Relaxed structures: amorphous Co75Ta16B9

A learned potential made each cell by melting and quenching, and DFT then relaxed it at 0 K.

A cell of the glass, with its volume free (9 B, 75 Co and 16 Ta atoms), relaxed in r2SCAN:
100
Lattice="10.4777 0 0 0 10.4777 0 0 0 10.4777" pbc="T T T"
Co 2.025 3.765 0.079
Co 9.015 1.594 0.228
Co 9.626 6.703 0.224
Co 7.88 4.37 0.545
B 6.152 3.328 0.581
Co 3.669 5.32 0.637
Co 0.727 8.378 0.58
Co 2.929 7.541 0.681
Co 0.566 0.47 0.955
Ta 6.954 10.277 1.028
Co 2.736 1.501 1.258
B 6.894 5.942 1.334
Co 5.278 7.165 1.395
Co 5.19 1.821 1.61
Ta 1.23 5.694 1.614
Ta 0.261 2.89 1.795
Ta 4.253 9.713 1.899
B 9.28 0.78 1.989
Ta 8.21 7.815 2.024
Co 5.622 4.514 2.124
Ta 7.612 2.484 2.288
Co 3.119 3.501 2.31
Co 9.214 4.999 2.429
Co 10.128 9.362 2.474
Co 1.99 8.077 2.774
Co 1.955 10.328 2.834
Co 3.546 5.718 3.014
Co 10.336 7.041 3.295
Co 6.241 8.902 3.309
Co 6.544 6.522 3.363
Co 5.949 0.733 3.531
Co 3.729 1.369 3.466
B 1.767 2.222 3.49
Co 8.231 10.467 3.488
Co 0.09 1.014 3.601
Co 1.333 4.43 3.813
Co 4.106 7.748 3.795
B 8.496 6.256 3.856
Co 5.331 3.113 4.011
Co 9.424 3.109 4.023
Co 7.45 4.403 4.135
Co 8.311 8.286 4.541
Co 0.512 9.002 4.646
Co 1.836 6.676 4.673
Co 4.442 9.877 4.746
Co 7.388 1.908 4.864
Co 3.003 3.07 4.9
B 3.107 5.114 4.937
Co 5.226 5.463 4.854
Ta 2.081 0.677 5.368
Ta 10.063 5.333 5.363
Co 0.651 2.766 5.509
Co 5.68 7.79 5.524
Co 6.841 10.01 5.482
Co 7.594 6.238 5.722
Ta 9.442 0.537 5.769
Co 2.72 8.697 5.776
Co 4.875 1.528 5.876
Co 6.55 3.678 6.185
Co 8.744 3.259 6.339
Co 4.332 4.112 6.416
Co 9.504 7.942 6.406
Co 1.942 4.635 6.6
Ta 3.623 6.653 6.843
Co 1.057 7.052 6.885
Co 0.761 9.5 7.023
Co 4.958 9.615 7.144
Co 7.244 8.148 7.185
Ta 6.931 1.227 7.374
Co 3.188 2.348 7.383
Co 0.89 1.568 7.477
Ta 6.132 5.696 7.701
Co 2.836 10.46 7.737
Co 10.395 3.923 7.765
Co 8.854 9.688 7.862
Ta 8.997 5.985 8.078
Co 9.157 1.71 8.208
B 5.486 7.962 8.181
Co 5.432 3.086 8.283
B 1.793 3.504 8.447
Co 2.35 8.335 8.617
Co 7.832 3.746 8.667
Co 3.588 4.563 8.662
Co 10.319 8.042 8.786
Co 6.676 9.725 8.99
Ta 1.512 5.952 9.117
Co 0.413 10.395 9.185
Co 4.261 6.749 9.317
B 8.193 0.403 9.374
Ta 4.62 0.704 9.45
Co 2.31 1.605 9.46
Co 0.302 2.487 9.624
Ta 7.103 7.369 9.888
Co 6.792 1.831 9.973
Co 4.723 8.83 10.035
Co 5.775 5.07 10.132
Co 9.996 4.501 10.24
Co 4.266 3.066 10.389
Co 8.997 9.297 10.42
Co 2.496 9.884 10.449

A cell of the glass, with its volume free (9 B, 75 Co and 16 Ta atoms), relaxed in r2SCAN:
100
Lattice="10.454 0 0 0 10.454 0 0 0 10.454" pbc="T T T"
Co 6.971 10.081 0.071
B 9.81 7.56 0.225
Co 0.502 0.738 0.583
Co 4.852 3.033 0.592
Co 4.592 9.189 0.615
Ta 2.828 4.539 0.671
Co 1.268 6.692 0.73
Co 2.736 1.718 0.836
Co 8.344 6.125 0.785
B 2.62 8.308 0.825
Co 6.907 1.735 0.924
Co 0.097 4.731 1.065
Co 7.001 3.984 1.285
Co 3.918 6.844 1.309
Co 8.791 0.253 1.522
Co 9.197 2.572 1.531
Co 6.115 7.685 1.573
Co 8.335 8.327 1.612
Co 4.636 0.843 1.736
Co 0.259 8.842 1.717
Co 2.26 9.992 1.696
Co 1.195 2.823 1.992
B 8.76 4.647 2.018
Co 5.145 4.835 2.361
Co 6.619 10.023 2.38
B 3.342 5.639 2.815
Co 2.148 7.447 2.792
Co 3.406 3.301 2.934
Co 7.247 5.975 2.927
Ta 10.012 6.638 2.927
Co 5.659 2.498 2.989
Co 1.513 5.011 3.064
Ta 4.14 9.048 3.181
Ta 0.026 1.07 3.309
Co 7.845 1.324 3.374
Co 9.971 3.866 3.42
Co 2.755 0.969 3.467
Co 7.661 3.627 3.45
Co 9.193 9.372 3.534
Co 4.814 6.655 3.793
Co 6.986 8.22 3.778
Co 5.482 0.469 4.342
Ta 1.181 9.091 4.339
Co 1.503 2.86 4.524
B 1.489 6.556 4.454
Co 5.522 4.348 4.761
Co 3.12 4.955 4.863
Co 8.886 7.491 5.046
Co 9.431 2.412 5.168
Co 6.802 6.379 5.236
Ta 3.916 2.228 5.313
Co 8.374 4.741 5.256
Co 3.016 7.61 5.269
Co 5.371 8.497 5.368
Ta 7.773 10.226 5.356
Co 3.397 10.048 5.466
Ta 6.94 2.419 5.632
Ta 0.505 4.793 5.696
Co 1.29 0.857 5.889
Co 0.558 7.29 6.066
Co 4.687 6.323 6.285
Co 9.826 9.362 6.301
B 0.462 2.573 6.526
B 4.101 4.352 6.576
Ta 5.469 0.128 6.988
Co 2.31 3.33 7.044
Co 2.485 5.991 7.044
Co 9.08 6.025 6.99
Co 9.515 1.118 7.134
Ta 7.21 7.915 7.122
Ta 6.426 4.736 7.244
Co 4.081 8.452 7.372
Ta 1.725 9.028 7.363
Co 3.153 0.85 7.558
Co 4.866 2.646 7.642
Ta 9.206 3.545 7.806
B 0.619 6.351 7.798
Co 7.228 1.721 7.957
Co 7.996 9.967 8.193
Co 9.69 7.965 8.265
B 10.075 9.988 8.342
Co 5.546 6.8 8.41
Co 0.981 1.059 8.636
Co 4.04 4.705 8.633
Co 7.827 5.745 8.93
Co 1.572 4.839 8.97
Co 5.546 9.089 9.011
Co 2.963 2.555 9.207
Ta 3.163 7.086 9.318
Co 6.544 3.317 9.4
Co 10.073 5.927 9.466
Co 5.043 1.058 9.624
Co 8.938 1.432 9.679
Co 2.949 10.235 9.685
Co 7.469 7.878 9.765
Co 1.105 8.847 9.857
Co 0.57 2.937 10.039
Co 9.314 9.474 10.14
Co 8.752 3.95 10.172
Ta 5.696 5.672 10.437

A cell of the glass, with its volume free (9 B, 75 Co and 16 Ta atoms), relaxed in r2SCAN:
100
Lattice="10.4607 0 0 0 10.4607 0 0 0 10.4607" pbc="T T T"
Co 10.332 5.699 0.023
Ta 7.829 3.611 0.144
Co 2.369 6.794 0.113
Co 7.615 10.016 0.098
Co 1.313 0.131 0.165
Co 6.156 5.546 0.241
Co 6.523 7.897 0.18
Co 5.193 10.084 0.453
Ta 1.791 2.757 0.591
B 4.376 6.614 0.607
Co 4.325 2.014 0.752
Co 3.775 4.625 0.806
Co 8.715 7.37 0.93
Co 9.846 9.573 1.006
Co 2.827 9.099 1.063
Co 6.668 1.455 1.22
Co 9.932 3.672 1.462
Co 1.512 5.044 1.662
Co 4.846 8.148 1.78
Ta 0.709 7.584 1.947
Co 5.883 3.548 1.953
B 9.782 5.668 1.964
Co 0.106 1.258 2.158
Co 7.814 5.271 2.157
B 1.186 10.004 2.208
Co 2.64 0.982 2.28
Co 6.64 9.589 2.336
Co 8.467 0.461 2.377
Co 5.19 5.78 2.402
Co 3.045 6.762 2.419
B 8.667 8.777 2.449
B 4.727 1.894 2.723
Co 3.396 3.417 2.792
Co 6.933 7.382 2.752
Co 4.55 10.276 2.835
Co 1.187 2.988 3.127
Ta 8.334 3.084 3.249
Co 9.187 7.07 3.443
Co 2.548 9.013 3.439
Co 6.523 1.309 3.684
Co 10.367 9.344 3.677
Ta 0.354 5.105 3.994
Co 4.781 7.672 4.143
Co 6.33 5.329 4.235
Co 5.345 3.312 4.262
Co 8.093 9.337 4.344
Co 1.377 7.27 4.4
Ta 1.294 0.813 4.517
Ta 3.448 5.38 4.491
Co 9.144 1.017 4.553
Co 3.92 1.408 4.587
Co 8.519 5.249 4.821
Co 5.907 9.823 4.85
Co 10.066 3.009 5.133
Co 7.021 7.384 5.075
Co 2.29 3.228 5.168
Co 3.63 9.682 5.287
Ta 9.714 7.46 5.847
Co 7.083 3.688 5.928
Co 3.11 7.375 5.996
Co 1.357 9.126 5.996
Ta 7.253 1.134 6.275
Co 1.308 5.761 6.346
Co 5.347 5.982 6.27
Co 9.6 9.895 6.252
Co 5.23 8.377 6.545
Ta 4.501 2.942 6.582
Co 2.47 0.92 6.738
Co 7.441 8.942 6.766
Co 4.894 0.406 6.997
Ta 9.447 4.492 7.021
Co 7.812 6.342 7.01
Ta 10.249 1.645 7.246
Co 3.377 5.113 7.179
Co 1.6 3.53 7.349
Co 3.189 9.224 7.599
B 4.194 7.156 7.755
B 3.681 1.607 8.232
Co 8.079 2.745 8.201
Co 2.151 7.188 8.23
Co 0.664 9.834 8.202
Co 8.392 0.249 8.276
Ta 6.281 4.492 8.271
Co 10.372 6.464 8.25
Co 6.173 7.095 8.49
Co 6.056 9.528 8.622
Co 1.67 1.738 8.868
Ta 8.688 8.347 8.884
Ta 5.999 1.567 9.13
Co 3.763 3.353 9.102
Co 4.189 5.784 9.216
Co 10.266 3.602 9.262
Co 1.847 4.876 9.326
Co 8.22 5.828 9.372
Co 3.472 0.161 9.493
B 2.261 8.931 9.455
Co 4.206 8.191 9.662
Co 0.499 8.11 9.96
Ta 9.522 1.348 10.184
B 5.371 3.608 10.329

A cell of the glass, with its volume free (9 B, 75 Co and 16 Ta atoms), relaxed in r2SCAN:
100
Lattice="10.4608 0 0 0 10.4608 0 0 0 10.4608" pbc="T T T"
Co 1.318 9.401 0.265
Co 6.143 0.844 0.42
Ta 5.117 7.312 0.375
Co 6.945 9.16 0.49
Co 1.739 5.339 0.645
Ta 7.946 6.384 0.591
Co 0.089 7.102 0.646
Co 3.811 4.257 0.838
Ta 1.9 2.198 1.092
Co 9.597 2.698 1.133
Co 10.368 0.429 1.156
Co 7.576 4.033 1.544
Co 9.005 9.047 1.531
Co 5.571 2.832 1.714
B 1.82 7.374 1.694
B 5.24 9.165 1.736
Co 5.686 5.421 1.843
Co 4.282 0.714 1.982
Co 3.226 8.817 1.973
Ta 7.994 1.24 2.104
Co 3.366 6.247 2.237
Ta 9.937 4.775 2.265
Co 6.723 7.784 2.525
Co 0.713 8.753 2.64
Co 2.065 4.149 2.68
B 4.726 7.639 2.725
Co 1.986 0.311 2.785
Co 9.208 7.228 2.884
B 4.219 4.519 3.046
Co 6.187 10.329 3.032
Co 0.236 2.189 3.111
Co 3.597 2.524 3.296
Co 7.538 5.661 3.27
Co 1.015 6.341 3.287
B 6.133 4.118 3.481
Co 10.007 0.085 3.557
Co 8.095 9.352 3.717
Co 8.165 3.357 3.789
Co 5.897 1.958 3.887
Co 5.211 6.177 4.121
Co 3.865 0.124 4.236
Ta 2.805 7.87 4.29
Co 5.323 8.585 4.43
Co 2.894 5.363 4.592
Co 8.066 1.13 4.737
Ta 0.652 3.953 4.816
Co 9.309 5.62 4.832
Co 7.58 7.465 4.812
Co 10.32 7.978 4.794
Co 2.078 1.845 4.863
Co 4.775 3.844 4.977
Co 1.304 9.949 4.956
Co 6.935 4.975 5.519
Co 10.325 1.365 5.682
Co 9.264 9.73 5.762
Co 4.373 1.715 5.91
Co 0.978 6.36 5.932
Co 6.683 2.678 6.035
Co 8.935 3.248 5.975
B 4.42 5.553 6.032
Ta 6.188 10.353 5.957
Co 3.711 9.277 6.236
B 1.675 8.519 6.351
Ta 5.81 7.302 6.592
Co 8.519 6.69 6.745
Co 3.078 7.011 6.728
Co 2.169 0.564 6.818
Ta 2.524 4.421 6.911
Co 8.122 0.823 7.191
Co 10.224 4.834 7.238
Co 5.237 4.205 7.369
Co 10.432 8.047 7.368
Co 0.86 2.575 7.48
Co 8.06 8.844 7.474
Co 3.396 2.354 7.86
Co 4.286 0.206 8.009
Ta 7.584 4.822 8.112
Co 8.95 2.667 8.19
Ta 10.433 10.368 8.159
Co 2.193 8.897 8.291
Ta 6.05 1.981 8.397
Co 4.507 8.326 8.455
Co 1.323 6.244 8.621
Ta 3.951 5.884 8.78
Co 6.413 9.752 8.755
Co 9.355 6.555 8.897
Co 6.881 7.285 8.956
B 4.298 3.649 9.09
Co 2.104 0.978 9.2
B 0.56 8.095 9.306
Co 2.157 3.711 9.433
Co 0.091 1.948 9.705
Co 9.027 8.708 9.687
Co 8.397 0.572 9.759
Ta 10.125 4.455 9.806
Co 5.914 4.557 9.993
Co 7.695 2.808 10.142
Co 4.108 2.092 10.279
Co 2.611 7.467 10.295
Ta 3.856 9.949 10.309
